Relaxed structures from a DFT study of the 180° domain wall on (11-20) in wurtzite Al0.083Ga0.917N

They can include metastable forms and reference structures, such as a clean host or a free molecule. Learned potentials proposed many of the starting structures, and made any amorphous part.

The alloy with the wall at one place (Al10Ga110N120), relaxed in r2SCAN+rVV10:
240
Lattice="10.3199 0 0.0011 0 10.9821 0.0004 0.0023 2.7457 23.8846" pbc="T T T"
N 8.067 3.001 0.805
Ga 10.051 3.029 0.848
N 0.344 4.832 0.844
N 5.509 4.849 0.847
Ga 7.484 4.817 0.847
N 2.931 8.524 0.846
N 8.09 8.522 0.836
N 2.927 3.023 0.851
Ga 4.904 3.045 0.858
Ga 2.322 4.826 0.854
Ga 4.909 8.545 0.851
Ga 10.066 8.545 0.853
Ga 2.314 10.324 0.859
N 5.53 10.345 0.856
Ga 7.506 10.335 0.852
N 0.332 10.363 0.882
N 2.948 0.281 2.414
Ga 4.885 0.28 2.417
N 8.154 0.278 2.421
Al 10.045 0.277 2.41
N 0.34 2.058 2.405
Ga 2.288 2.098 2.407
N 5.531 2.101 2.414
Ga 7.471 2.096 2.398
N 2.94 5.772 2.414
Ga 4.88 5.773 2.41
N 8.099 5.767 2.412
Ga 10.039 5.768 2.404
N 0.362 7.592 2.41
Ga 2.301 7.596 2.406
N 5.521 7.6 2.415
Ga 7.46 7.595 2.4
N 2.933 3.017 3.994
Ga 4.882 3.013 4.001
N 8.096 3.018 3.992
Ga 10.043 3.013 3.992
N 0.353 4.848 3.993
Ga 2.301 4.849 4.001
N 5.515 4.847 3.997
Ga 7.461 4.849 4.004
N 2.935 8.515 3.996
Ga 4.884 8.526 4.002
N 8.095 8.511 3.995
Ga 10.043 8.524 3.993
Ga 2.303 10.349 4.003
Ga 7.462 10.348 4.001
N 0.349 10.368 3.958
N 5.509 10.369 4.034
N 0.364 2.106 5.581
Ga 2.313 2.101 5.588
N 5.501 2.063 5.582
Ga 7.454 2.111 5.584
N 8.081 5.744 5.618
N 2.943 5.765 5.584
Ga 4.891 5.763 5.587
Ga 10.032 5.765 5.58
N 0.354 7.598 5.576
Ga 2.303 7.596 5.582
N 5.518 7.598 5.58
Ga 7.464 7.59 5.583
N 2.988 11.258 5.581
Al 4.888 11.259 5.581
N 8.101 11.264 5.59
Ga 10.044 11.259 5.573
N 5.501 10.367 7.129
N 2.945 3.024 7.176
Ga 4.894 3.022 7.165
Ga 10.033 3.024 7.163
N 8.078 3.062 7.167
N 5.57 4.847 7.164
N 0.359 4.853 7.164
Ga 2.302 4.852 7.17
Al 7.467 4.852 7.167
N 2.935 8.511 7.17
Ga 4.883 8.522 7.162
N 8.097 8.518 7.165
Ga 10.044 8.515 7.168
N 0.364 10.347 7.159
Ga 2.314 10.349 7.165
Ga 7.454 10.348 7.173
N 0.354 2.107 8.745
N 8.078 5.75 8.714
Ga 4.891 5.766 8.74
Ga 10.031 5.767 8.746
N 5.516 7.604 8.748
Ga 7.463 7.598 8.749
Ga 4.894 11.258 8.749
Ga 10.033 11.258 8.747
Ga 2.304 2.107 8.761
N 5.517 2.112 8.758
Ga 7.464 2.107 8.751
N 2.944 5.763 8.755
N 0.352 7.597 8.758
Ga 2.302 7.596 8.757
N 8.078 11.24 8.787
N 2.947 11.258 8.755
Ga 4.868 3.024 10.347
N 8.113 3.026 10.336
Ga 10.05 3.022 10.343
Ga 2.303 4.842 10.344
N 5.519 4.847 10.333
Ga 7.461 4.848 10.331
N 0.362 4.853 10.33
N 2.945 8.526 10.342
Ga 4.888 8.526 10.339
Ga 10.031 8.52 10.348
N 8.085 8.559 10.329
N 0.368 10.337 10.325
N 5.574 10.342 10.334
Al 7.468 10.342 10.341
Ga 2.305 10.351 10.347
N 2.922 3.004 10.379
N 0.402 2.081 11.882
Al 2.311 2.079 11.899
N 5.519 2.1 11.897
Ga 7.489 2.071 11.886
N 2.925 5.782 11.901
Ga 4.903 5.795 11.892
N 8.093 5.78 11.887
Ga 10.068 5.804 11.89
N 0.328 7.621 11.933
Ga 2.313 7.584 11.899
N 5.509 7.598 11.9
Ga 7.484 7.584 11.887
N 8.087 11.24 11.866
N 2.929 11.306 11.9
Ga 4.91 11.28 11.891
Ga 10.068 11.272 11.892
N 2.422 3.001 13.542
Ga 0.436 3.036 13.577
Ga 5.587 3.037 13.592
N 7.563 3.022 13.579
Ga 3.003 4.817 13.585
N 4.977 4.84 13.583
Ga 8.168 4.825 13.582
N 10.145 4.838 13.573
Al 0.439 8.542 13.577
N 2.349 8.538 13.594
Ga 5.581 8.549 13.591
N 7.552 8.519 13.587
Ga 3.002 10.33 13.583
Ga 8.162 10.322 13.586
N 10.143 10.296 13.575
N 4.983 10.362 13.61
Ga 3.04 2.1 15.129
N 4.986 2.058 15.146
Ga 8.183 2.095 15.142
N 10.125 2.094 15.136
Ga 0.448 5.779 15.128
N 2.388 5.77 15.141
Ga 5.611 5.774 15.136
N 7.552 5.773 15.144
Ga 3.02 7.599 15.136
N 4.961 7.596 15.144
Ga 8.202 7.597 15.141
N 10.147 7.617 15.098
Ga 0.445 11.251 15.128
N 2.382 11.266 15.147
Al 5.604 11.26 15.133
N 7.498 11.258 15.146
Ga 0.449 3.023 16.72
N 2.398 3.022 16.716
Ga 5.609 3.016 16.724
N 7.556 3.023 16.733
Ga 3.031 4.854 16.729
N 4.979 4.852 16.727
Ga 8.188 4.86 16.738
N 10.134 4.857 16.719
Ga 0.437 8.512 16.719
N 2.387 8.515 16.729
Ga 5.618 8.521 16.723
Ga 3.037 10.343 16.724
Ga 8.176 10.337 16.732
N 10.122 10.346 16.72
N 4.994 10.365 16.686
N 7.57 8.487 16.759
Ga 3.026 2.106 18.308
N 4.973 2.104 18.313
N 10.135 2.108 18.309
Ga 0.439 5.777 18.306
N 2.388 5.773 18.311
Ga 5.618 5.775 18.31
N 7.57 5.819 18.321
Ga 3.027 7.603 18.312
N 4.973 7.606 18.307
Al 8.182 7.608 18.314
N 10.08 7.6 18.301
N 7.567 11.237 18.348
Ga 0.437 11.253 18.31
N 2.388 11.255 18.309
Ga 5.616 11.256 18.302
Ga 8.188 13.082 18.318
Ga 0.45 3.026 19.894
N 2.397 3.023 19.897
Ga 5.608 3.027 19.894
N 7.552 3.029 19.896
Ga 3.03 4.856 19.895
N 4.979 4.861 19.898
Ga 8.188 4.862 19.901
N 10.133 4.855 19.893
Ga 0.429 8.519 19.881
N 2.378 8.514 19.895
Ga 5.629 8.518 19.888
N 7.588 8.533 19.859
Ga 3.029 10.34 19.891
N 4.973 10.343 19.889
Al 8.183 10.336 19.889
N 10.079 10.345 19.893
N 7.565 11.243 21.435
Ga 0.445 5.77 21.484
N 2.384 5.772 21.482
Ga 5.623 5.773 21.491
N 7.567 5.756 21.52
Ga 3.03 7.596 21.481
N 4.975 7.597 21.471
Ga 8.187 7.595 21.473
N 10.127 7.595 21.475
Ga 0.441 11.258 21.473
N 2.383 11.263 21.473
Ga 5.62 11.263 21.477
Ga 3.03 13.086 21.489
N 4.974 13.088 21.486
Ga 8.186 13.087 21.486
N 10.126 13.083 21.481
Ga 0.411 3.044 23.046
N 2.386 3.028 23.047
Ga 5.602 3.054 23.044
N 7.582 3.071 23.046
Ga 3.004 4.828 23.04
Al 8.186 4.833 23.04
N 10.091 4.839 23.028
N 4.976 4.85 23.047
Ga 0.424 8.535 23.036
N 2.401 8.519 23.046
Ga 5.585 8.541 23.038
N 7.559 8.52 23.038
Ga 3.004 10.324 23.036
N 4.981 10.345 23.04
Ga 8.168 10.323 23.026
N 10.143 10.341 23.046

The alloy with the wall at one place (Al10Ga110N120), relaxed in r2SCAN+rVV10:
240
Lattice="10.3199 0 -0.0009 0 10.9821 0.0005 -0.0022 2.7457 23.8846" pbc="T T T"
N 2.904 3.001 0.798
Ga 4.887 3.028 0.84
N 8.076 3.018 0.843
Ga 10.054 3.042 0.849
N 0.343 4.844 0.841
Ga 2.317 4.814 0.841
N 5.5 4.832 0.834
Ga 7.477 4.825 0.846
N 2.932 8.524 0.836
Ga 4.903 8.549 0.848
Al 10.042 8.54 0.841
N 0.339 10.294 0.834
Ga 2.321 10.326 0.842
Ga 7.481 10.323 0.847
N 8.133 8.532 0.864
N 5.501 10.362 0.87
N 2.986 0.277 2.4
Al 4.878 0.275 2.393
N 8.1 0.28 2.413
N 0.362 2.094 2.404
Ga 2.303 2.094 2.387
N 5.493 2.057 2.397
Ga 7.44 2.099 2.405
N 2.931 5.771 2.397
Ga 4.872 5.77 2.391
N 8.095 5.77 2.407
Ga 10.034 5.781 2.392
N 0.335 7.62 2.363
Ga 2.282 7.596 2.388
N 5.523 7.591 2.397
Ga 7.462 7.598 2.409
Ga 10.039 11.252 2.388
N 5.495 10.365 3.942
N 2.927 3.021 3.978
Ga 4.873 3.016 3.98
N 8.085 3.022 3.992
Ga 10.034 3.021 3.984
N 5.509 4.848 3.979
N 0.344 4.859 3.986
Ga 2.293 4.853 3.987
Ga 7.454 4.859 4
N 2.935 8.507 3.979
Ga 4.884 8.516 3.984
N 8.074 8.493 4.028
Ga 10.027 8.515 3.978
N 0.355 10.344 3.983
Ga 2.305 10.342 3.98
Ga 7.448 10.336 3.996
N 0.347 2.104 5.572
Ga 2.296 2.104 5.568
N 5.51 2.106 5.569
Ga 7.456 2.099 5.579
N 2.936 5.771 5.569
Ga 4.884 5.776 5.565
N 8.072 5.819 5.582
Ga 10.024 5.773 5.571
N 0.351 7.602 5.565
Ga 2.296 7.601 5.568
N 5.563 7.602 5.562
Al 7.46 7.608 5.578
N 8.073 11.235 5.606
N 2.938 11.256 5.57
Ga 4.887 11.252 5.564
Ga 10.027 11.255 5.568
Ga 4.893 8.517 7.143
N 8.056 8.532 7.122
Ga 10.015 8.517 7.146
N 5.564 10.344 7.147
Al 7.46 10.334 7.15
N 2.926 3.022 7.155
Ga 4.874 3.024 7.153
N 8.091 3.028 7.157
Ga 10.035 3.026 7.156
N 0.344 4.86 7.158
Ga 2.293 4.855 7.153
N 5.51 4.855 7.151
Ga 7.455 4.861 7.162
N 2.944 8.513 7.152
N 0.35 10.342 7.155
Ga 2.294 10.339 7.151
N 0.349 2.103 8.747
Ga 2.292 2.102 8.747
N 5.517 2.101 8.738
Ga 7.458 2.104 8.749
N 2.94 5.773 8.739
Ga 4.879 5.768 8.745
N 0.347 7.597 8.73
Ga 2.293 7.596 8.739
N 5.516 7.593 8.734
Ga 7.456 7.593 8.736
N 8.077 11.242 8.694
N 2.941 11.261 8.733
Ga 4.883 11.258 8.731
Ga 10.023 11.261 8.739
N 8.075 5.753 8.782
Ga 10.019 5.772 8.751
N 2.929 3.031 10.305
Ga 4.902 3.045 10.301
N 8.069 3.066 10.308
Ga 10.05 3.051 10.308
Ga 2.316 4.831 10.297
N 5.554 4.836 10.288
Al 7.461 4.827 10.303
N 0.346 4.85 10.305
N 2.921 8.518 10.304
Ga 4.898 8.535 10.294
N 8.085 8.518 10.3
Ga 10.059 8.538 10.299
N 0.338 10.346 10.305
Ga 2.317 10.323 10.297
N 5.503 10.339 10.301
Ga 7.478 10.321 10.286
Ga 2.982 2.091 12.004
N 4.958 2.104 12.002
Ga 8.154 2.095 11.996
N 10.137 2.131 12.023
N 7.574 5.743 11.952
Ga 0.414 5.784 12.006
N 2.389 5.771 11.993
Ga 5.588 5.781 11.989
Ga 2.997 7.571 11.998
N 4.975 7.585 11.987
Ga 8.153 7.562 11.992
N 10.127 7.588 11.992
Ga 0.409 11.296 11.998
N 2.384 11.267 11.99
Ga 5.573 11.285 11.994
N 7.551 11.27 11.98
N 4.952 4.845 13.549
Ga 8.188 4.844 13.542
Ga 3.018 10.342 13.549
Ga 8.177 10.34 13.546
Al 0.43 3.024 13.552
N 2.324 3.025 13.562
Ga 5.596 3.023 13.563
N 7.531 3.024 13.563
Ga 3.01 4.841 13.552
N 10.134 4.804 13.558
Ga 0.439 8.518 13.55
N 2.38 8.517 13.558
Ga 5.598 8.514 13.551
N 7.538 8.512 13.557
N 4.959 10.342 13.559
N 10.115 10.341 13.555
Ga 3.016 2.112 15.141
N 10.129 2.133 15.103
Ga 0.436 5.758 15.14
N 2.385 5.763 15.145
Ga 5.596 5.758 15.141
N 7.543 5.763 15.13
Ga 3.017 7.595 15.145
N 4.965 7.593 15.143
Ga 8.178 7.594 15.148
N 10.123 7.592 15.135
Ga 0.434 11.271 15.138
N 2.383 11.261 15.14
Ga 5.595 11.269 15.145
N 7.543 11.255 15.141
N 4.97 2.131 15.179
Ga 8.176 2.111 15.151
Ga 0.434 3.023 16.717
N 2.377 3.023 16.729
Al 5.59 3.022 16.725
N 7.49 3.025 16.732
N 4.98 4.809 16.725
Ga 3.025 4.85 16.732
Ga 8.165 4.853 16.729
N 10.112 4.851 16.726
Ga 0.426 8.509 16.728
N 2.373 8.511 16.728
Ga 5.607 8.509 16.726
Ga 3.014 10.341 16.724
N 4.963 10.338 16.723
Ga 8.175 10.335 16.729
N 10.122 10.348 16.721
N 7.559 8.488 16.763
Ga 3.024 2.11 18.312
N 4.979 2.13 18.275
Ga 8.165 2.113 18.314
N 10.112 2.11 18.302
Ga 0.425 5.774 18.311
N 2.376 5.768 18.317
Ga 5.604 5.762 18.304
N 7.557 5.808 18.315
Ga 3.016 7.597 18.312
N 4.959 7.591 18.306
Al 8.172 7.597 18.314
N 10.068 7.599 18.31
Ga 0.436 11.262 18.312
N 2.385 11.261 18.312
Ga 5.594 11.266 18.305
N 7.539 11.259 18.312
Ga 0.426 3.022 19.895
N 2.374 3.019 19.897
Ga 5.604 3.021 19.888
N 7.557 3.006 19.935
Ga 3.013 4.851 19.904
N 4.962 4.851 19.889
Ga 8.175 4.853 19.896
N 10.123 4.858 19.902
Ga 0.428 8.511 19.888
N 2.375 8.508 19.898
Ga 5.607 8.512 19.885
N 7.559 8.495 19.86
Ga 3.016 10.342 19.898
N 4.966 10.345 19.894
Ga 8.176 10.342 19.896
N 10.122 10.346 19.901
N 2.395 5.748 21.521
Ga 0.449 5.77 21.495
Ga 5.589 5.768 21.482
N 7.527 5.774 21.483
Ga 3.016 7.585 21.485
N 4.958 7.596 21.471
Ga 8.177 7.596 21.478
N 10.118 7.595 21.482
Ga 0.427 11.271 21.493
N 2.368 11.271 21.479
Ga 5.611 11.266 21.48
N 7.559 11.304 21.48
Ga 3.011 13.094 21.492
N 4.95 13.082 21.471
Al 8.173 13.089 21.485
N 10.064 13.088 21.476
Ga 0.409 3.038 23.036
Ga 5.57 3.041 23.035
N 7.551 3.001 23.01
N 2.391 3.072 23.045
Al 3.009 4.826 23.041
N 4.918 4.831 23.023
Ga 8.148 4.816 23.033
N 10.118 4.841 23.045
N 2.388 8.521 23.039
Ga 5.573 8.54 23.031
N 7.55 8.533 23.039
Ga 0.413 8.551 23.038
Ga 2.995 10.323 23.032
N 4.974 10.346 23.04
Ga 8.163 10.337 23.043
N 10.146 10.365 23.083

The alloy with the wall at one place (Al10Ga110N120), relaxed in r2SCAN+rVV10:
240
Lattice="10.3199 0 0 0 10.982 0 -0.0042 2.7467 23.8845" pbc="T T T"
N 2.906 3.001 0.796
Ga 4.889 3.028 0.838
N 8.078 3.018 0.84
Ga 10.056 3.042 0.848
N 0.345 4.843 0.839
Ga 2.32 4.814 0.838
N 5.503 4.832 0.832
Ga 7.48 4.825 0.844
N 2.934 8.523 0.834
Ga 4.905 8.549 0.846
Al 10.044 8.539 0.84
N 0.341 10.293 0.832
Ga 2.323 10.326 0.84
Ga 7.483 10.323 0.845
N 8.135 8.532 0.862
N 5.503 10.361 0.867
N 2.988 0.277 2.398
Al 4.88 0.275 2.391
N 8.102 0.28 2.411
N 0.364 2.093 2.401
Ga 2.305 2.094 2.384
N 5.495 2.057 2.396
Ga 7.442 2.099 2.402
N 2.933 5.77 2.395
Ga 4.874 5.769 2.389
N 8.097 5.77 2.404
Ga 10.036 5.781 2.391
N 0.337 7.619 2.361
Ga 2.284 7.596 2.386
N 5.525 7.591 2.395
Ga 7.464 7.598 2.406
Ga 10.041 11.252 2.386
N 5.497 10.365 3.94
N 2.929 3.021 3.976
Ga 4.875 3.015 3.979
N 8.088 3.022 3.99
Ga 10.036 3.02 3.983
N 5.511 4.848 3.977
N 0.346 4.858 3.985
Ga 2.295 4.853 3.986
Ga 7.457 4.859 3.998
N 2.936 8.507 3.977
Ga 4.886 8.516 3.982
N 8.076 8.493 4.025
Ga 10.029 8.514 3.977
N 0.357 10.343 3.982
Ga 2.308 10.342 3.978
Ga 7.45 10.336 3.995
N 0.349 2.104 5.57
Ga 2.297 2.102 5.564
N 5.512 2.108 5.569
Ga 7.457 2.097 5.574
N 2.937 5.77 5.567
Ga 4.885 5.778 5.561
N 8.073 5.818 5.579
Ga 10.024 5.774 5.569
N 0.352 7.602 5.564
Ga 2.296 7.599 5.563
N 5.564 7.603 5.56
Al 7.461 7.607 5.572
N 8.074 11.233 5.606
N 2.94 11.255 5.568
Ga 4.888 11.255 5.56
Ga 10.028 11.256 5.564
N 5.515 4.851 7.147
N 2.95 8.518 7.145
Ga 4.893 8.521 7.146
N 8.062 8.536 7.115
N 0.358 10.335 7.149
N 5.571 10.34 7.141
N 2.934 3.027 7.15
Ga 4.876 3.027 7.16
N 8.097 3.033 7.15
Ga 10.034 3.027 7.16
N 0.349 4.853 7.155
Ga 2.292 4.852 7.156
Ga 7.455 4.859 7.164
Ga 10.015 8.518 7.151
Ga 2.297 10.338 7.154
Al 7.461 10.332 7.155
N 0.339 2.1 8.724
Ga 2.317 2.082 8.712
N 5.514 2.104 8.721
Ga 7.488 2.081 8.714
N 2.921 5.776 8.716
Ga 4.897 5.794 8.707
Ga 10.046 5.788 8.721
N 0.332 7.594 8.713
Ga 2.315 7.578 8.704
N 5.505 7.594 8.712
Ga 7.48 7.574 8.699
N 8.069 11.239 8.678
N 2.937 11.264 8.709
Ga 4.915 11.278 8.7
Ga 10.052 11.279 8.705
N 8.063 5.756 8.756
Ga 0.407 3.046 10.422
N 2.381 3.03 10.404
Ga 5.59 3.051 10.413
N 7.575 3.066 10.396
Ga 2.997 4.829 10.408
N 4.969 4.848 10.4
Al 8.174 4.83 10.399
N 10.08 4.839 10.417
Ga 0.411 8.539 10.412
N 2.385 8.519 10.401
Ga 5.578 8.535 10.408
N 7.553 8.517 10.398
Ga 2.999 10.322 10.405
N 4.973 10.339 10.4
Ga 8.15 10.323 10.398
N 10.124 10.346 10.404
N 7.561 5.742 11.927
Ga 3.012 2.109 11.969
N 4.955 2.109 11.975
Ga 8.188 2.115 11.96
N 10.134 2.125 12.013
Ga 0.433 5.759 11.968
N 2.372 5.769 11.967
Ga 5.614 5.766 11.959
Ga 3.021 7.59 11.96
N 4.963 7.589 11.969
Ga 8.179 7.582 11.958
N 10.118 7.587 11.972
Ga 0.439 11.272 11.966
N 2.379 11.263 11.966
Ga 5.6 11.268 11.961
N 7.541 11.272 11.961
Ga 8.189 4.846 13.542
N 4.958 4.852 13.546
Ga 8.179 10.343 13.549
Al 0.434 3.02 13.559
N 2.333 3.019 13.556
Ga 5.598 3.023 13.565
N 7.539 3.018 13.554
Ga 3.01 4.843 13.553
N 10.141 4.806 13.554
Ga 0.441 8.512 13.554
N 2.387 8.51 13.551
Ga 5.599 8.514 13.556
N 7.545 8.507 13.551
Ga 3.02 10.343 13.553
N 4.967 10.349 13.553
N 10.124 10.343 13.551
Ga 3.018 2.113 15.136
Ga 8.178 2.112 15.145
N 10.132 2.13 15.104
Ga 0.437 5.755 15.135
N 2.387 5.763 15.143
Ga 5.597 5.756 15.137
N 7.545 5.763 15.127
Ga 3.019 7.596 15.14
N 4.967 7.592 15.142
Ga 8.178 7.595 15.143
N 10.125 7.59 15.135
Ga 0.436 11.268 15.134
N 2.386 11.261 15.137
Ga 5.598 11.269 15.141
N 7.547 11.256 15.14
N 4.973 2.131 15.176
Ga 0.437 3.022 16.716
N 2.381 3.022 16.726
Al 5.593 3.022 16.723
N 7.492 3.025 16.729
Ga 3.028 4.849 16.73
N 4.983 4.809 16.724
N 10.114 4.85 16.725
Ga 8.168 4.852 16.726
Ga 0.428 8.508 16.727
N 2.376 8.51 16.726
Ga 5.61 8.509 16.725
Ga 3.018 10.341 16.723
N 4.966 10.338 16.721
Ga 8.178 10.334 16.727
N 10.125 10.347 16.721
N 7.562 8.487 16.761
Ga 3.027 2.11 18.309
N 4.982 2.13 18.272
Ga 8.167 2.112 18.312
N 10.115 2.109 18.301
Ga 0.428 5.773 18.309
N 2.378 5.767 18.314
Ga 5.607 5.761 18.302
N 7.56 5.808 18.312
Ga 3.018 7.597 18.309
N 4.961 7.591 18.304
Al 8.174 7.597 18.311
N 10.071 7.598 18.309
Ga 0.439 11.261 18.31
N 2.388 11.26 18.31
Ga 5.596 11.266 18.303
N 7.542 11.259 18.309
Ga 0.428 3.021 19.894
N 2.377 3.018 19.894
Ga 5.606 3.021 19.886
N 7.56 3.005 19.932
Ga 3.015 4.85 19.901
N 4.965 4.851 19.887
Ga 8.178 4.853 19.894
N 10.126 4.858 19.901
Ga 0.43 8.511 19.886
N 2.378 8.508 19.895
Ga 5.609 8.512 19.883
N 7.561 8.495 19.858
Ga 3.018 10.342 19.896
N 4.969 10.345 19.892
Ga 8.179 10.342 19.894
N 10.124 10.346 19.9
N 2.397 5.747 21.519
Ga 0.451 5.769 21.493
Ga 5.592 5.767 21.48
N 7.53 5.773 21.48
Ga 3.018 7.585 21.483
N 4.96 7.596 21.468
Ga 8.18 7.596 21.476
N 10.121 7.595 21.481
Ga 0.429 11.271 21.491
N 2.37 11.271 21.476
Ga 5.614 11.265 21.478
N 7.561 11.304 21.478
Ga 3.014 13.094 21.49
N 4.953 13.081 21.469
Al 8.175 13.089 21.482
N 10.067 13.088 21.475
Ga 0.411 3.038 23.034
Ga 5.573 3.04 23.032
N 7.553 3.001 23.008
N 2.393 3.071 23.043
Al 3.011 4.825 23.038
N 4.92 4.831 23.021
Ga 8.15 4.815 23.031
N 10.121 4.841 23.044
N 2.39 8.521 23.037
Ga 5.575 8.54 23.029
N 7.553 8.532 23.036
Ga 0.415 8.55 23.036
Ga 2.998 10.323 23.03
N 4.976 10.345 23.037
Ga 8.166 10.336 23.04
N 10.148 10.364 23.082

The alloy with the wall at one place (Al10Ga110N120), relaxed in r2SCAN+rVV10:
240
Lattice="10.3199 0 0 0 10.982 0 -0.0042 2.7467 23.8845" pbc="T T T"
N 2.91 3.002 0.803
Ga 4.893 3.029 0.844
N 8.082 3.019 0.847
N 0.349 4.845 0.845
Ga 2.324 4.815 0.845
N 5.507 4.833 0.839
N 2.938 8.524 0.841
Al 10.048 8.54 0.845
N 0.345 10.295 0.838
Ga 2.327 10.327 0.847
Ga 10.06 3.043 0.854
Ga 7.484 4.826 0.85
Ga 4.909 8.55 0.852
N 8.139 8.533 0.868
Ga 7.487 10.324 0.851
N 5.507 10.363 0.874
N 2.992 0.278 2.405
Al 4.884 0.276 2.397
N 8.106 0.28 2.417
N 0.368 2.094 2.408
Ga 2.309 2.095 2.391
N 5.499 2.058 2.402
Ga 7.446 2.1 2.408
N 2.937 5.771 2.402
Ga 4.879 5.771 2.396
N 8.101 5.771 2.411
Ga 10.04 5.782 2.397
N 0.341 7.62 2.367
Ga 2.288 7.597 2.392
N 5.529 7.592 2.402
Ga 7.468 7.599 2.413
Ga 10.045 11.253 2.392
N 5.501 10.365 3.947
N 2.933 3.021 3.983
Ga 4.879 3.017 3.985
N 8.092 3.023 3.995
Ga 10.04 3.022 3.989
N 5.515 4.849 3.985
N 0.35 4.859 3.989
Ga 2.299 4.853 3.992
Ga 7.461 4.86 4.004
N 2.941 8.508 3.984
Ga 4.89 8.517 3.989
N 8.08 8.494 4.032
Ga 10.033 8.515 3.983
N 0.361 10.345 3.988
Ga 2.311 10.343 3.985
Ga 7.454 10.337 4.001
N 0.353 2.105 5.576
Ga 2.301 2.105 5.572
N 5.516 2.107 5.573
Ga 7.462 2.1 5.581
N 2.942 5.772 5.573
Ga 4.891 5.777 5.571
N 8.078 5.82 5.585
Ga 10.031 5.774 5.575
N 0.357 7.603 5.569
Ga 2.302 7.601 5.572
N 5.569 7.603 5.567
Al 7.466 7.609 5.582
N 8.078 11.235 5.611
N 2.944 11.256 5.574
Ga 4.892 11.253 5.569
Ga 10.032 11.256 5.572
N 8.063 8.534 7.126
N 2.932 3.023 7.161
Ga 4.879 3.024 7.159
N 8.097 3.03 7.159
Ga 10.042 3.024 7.164
N 0.352 4.859 7.16
Ga 2.302 4.858 7.16
N 5.516 4.855 7.158
Ga 7.462 4.863 7.167
N 2.95 8.515 7.155
Ga 4.9 8.517 7.151
Ga 10.023 8.516 7.153
N 0.356 10.342 7.159
Ga 2.301 10.342 7.158
N 5.57 10.344 7.152
Al 7.467 10.336 7.157
Ga 2.299 2.105 8.748
N 5.514 2.11 8.746
Ga 7.46 2.106 8.742
N 2.942 5.768 8.748
Ga 10.03 5.77 8.748
N 0.349 7.603 8.739
Ga 2.301 7.599 8.738
N 5.517 7.601 8.745
Ga 7.463 7.598 8.735
N 8.077 11.238 8.703
N 2.942 11.257 8.741
Ga 4.889 11.257 8.731
Ga 10.029 11.259 8.74
N 0.349 2.107 8.756
Ga 4.89 5.767 8.75
N 8.079 5.751 8.785
N 2.942 3.028 10.335
Ga 4.886 3.033 10.338
Ga 10.028 3.029 10.345
N 8.082 3.066 10.323
N 0.364 4.848 10.325
N 5.574 4.847 10.328
Al 7.465 4.85 10.335
Ga 2.299 4.85 10.333
N 2.938 8.519 10.327
Ga 4.879 8.517 10.334
N 8.102 8.517 10.325
Ga 10.04 8.519 10.336
N 0.358 10.347 10.328
Ga 2.299 10.344 10.333
N 5.519 10.341 10.326
Ga 7.459 10.341 10.323
N 0.324 2.131 11.934
Ga 2.31 2.093 11.898
N 5.505 2.103 11.901
Ga 7.481 2.092 11.881
N 8.08 5.744 11.862
N 2.938 5.771 11.891
Ga 4.914 5.783 11.884
Ga 10.063 5.781 11.891
N 0.347 7.587 11.895
Ga 2.325 7.572 11.888
N 5.511 7.591 11.894
Ga 7.487 7.561 11.885
N 2.921 11.272 11.897
Ga 4.899 11.285 11.886
N 8.089 11.27 11.882
Ga 10.064 11.296 11.889
Al 0.435 3.046 13.582
N 2.345 3.034 13.601
Ga 5.582 3.042 13.599
N 7.552 3.023 13.583
Ga 2.994 4.827 13.588
N 4.967 4.841 13.581
Ga 8.168 4.822 13.577
N 10.15 4.804 13.572
Ga 0.418 8.538 13.587
N 2.394 8.518 13.582
Ga 5.58 8.536 13.588
N 7.555 8.515 13.581
Ga 2.997 10.322 13.589
N 4.973 10.343 13.583
Ga 8.158 10.322 13.581
N 10.133 10.341 13.579
Ga 3.027 2.11 15.146
Ga 8.188 2.109 15.148
N 10.134 2.131 15.106
Ga 0.44 5.76 15.132
Ga 5.603 5.761 15.142
N 7.544 5.767 15.138
Ga 3.023 7.594 15.144
Ga 8.183 7.593 15.147
N 10.122 7.588 15.143
Ga 0.441 11.277 15.136
Ga 5.603 11.272 15.144
N 7.545 11.262 15.149
N 4.973 2.126 15.188
N 2.383 5.771 15.153
N 4.965 7.588 15.151
N 2.384 11.268 15.15
Ga 0.442 3.025 16.721
N 2.384 3.023 16.735
Al 5.599 3.024 16.732
N 7.497 3.024 16.734
Ga 3.031 4.85 16.738
N 4.986 4.81 16.73
Ga 8.172 4.851 16.735
N 10.118 4.852 16.727
Ga 0.432 8.511 16.734
N 2.379 8.511 16.732
Ga 5.613 8.511 16.733
Ga 3.022 10.34 16.733
N 4.969 10.34 16.727
Ga 8.182 10.334 16.735
N 10.128 10.35 16.725
N 7.565 8.488 16.767
Ga 3.03 2.111 18.317
N 4.986 2.131 18.279
Ga 8.171 2.114 18.317
N 10.119 2.111 18.306
Ga 0.431 5.774 18.313
N 2.381 5.769 18.321
Ga 5.61 5.762 18.308
N 7.563 5.809 18.319
Ga 3.021 7.598 18.316
N 4.964 7.592 18.311
Al 8.177 7.598 18.317
N 10.074 7.6 18.314
Ga 0.442 11.262 18.316
N 2.391 11.262 18.317
Ga 5.6 11.267 18.309
N 7.545 11.26 18.316
Ga 0.432 3.022 19.899
N 2.38 3.02 19.902
Ga 5.61 3.022 19.893
N 7.563 3.006 19.939
Ga 3.019 4.852 19.908
N 4.969 4.852 19.894
Ga 8.182 4.854 19.9
N 10.129 4.859 19.906
Ga 0.434 8.512 19.892
N 2.381 8.509 19.902
Ga 5.613 8.513 19.89
N 7.565 8.496 19.864
Ga 3.022 10.343 19.903
N 4.973 10.346 19.898
Ga 8.182 10.343 19.901
N 10.128 10.347 19.906
N 2.401 5.748 21.526
Ga 0.455 5.771 21.498
Ga 5.596 5.768 21.487
N 7.533 5.774 21.487
Ga 3.022 7.586 21.49
N 4.964 7.597 21.475
Ga 8.183 7.597 21.482
N 10.124 7.596 21.487
Ga 0.433 11.272 21.497
N 2.374 11.272 21.483
Ga 5.617 11.266 21.485
N 7.565 11.305 21.485
Ga 3.018 13.095 21.497
N 4.957 13.082 21.476
Al 8.179 13.09 21.488
N 10.071 13.089 21.481
Ga 0.415 3.039 23.04
Ga 5.577 3.041 23.039
N 7.557 3.002 23.014
N 2.397 3.072 23.05
Al 3.015 4.827 23.045
N 4.924 4.832 23.027
Ga 8.154 4.816 23.037
N 10.124 4.842 23.049
N 2.394 8.522 23.044
Ga 5.579 8.541 23.036
N 7.556 8.533 23.043
Ga 0.419 8.551 23.042
Ga 3.002 10.324 23.037
N 4.98 10.347 23.044
Ga 8.17 10.337 23.047
N 10.152 10.365 23.088
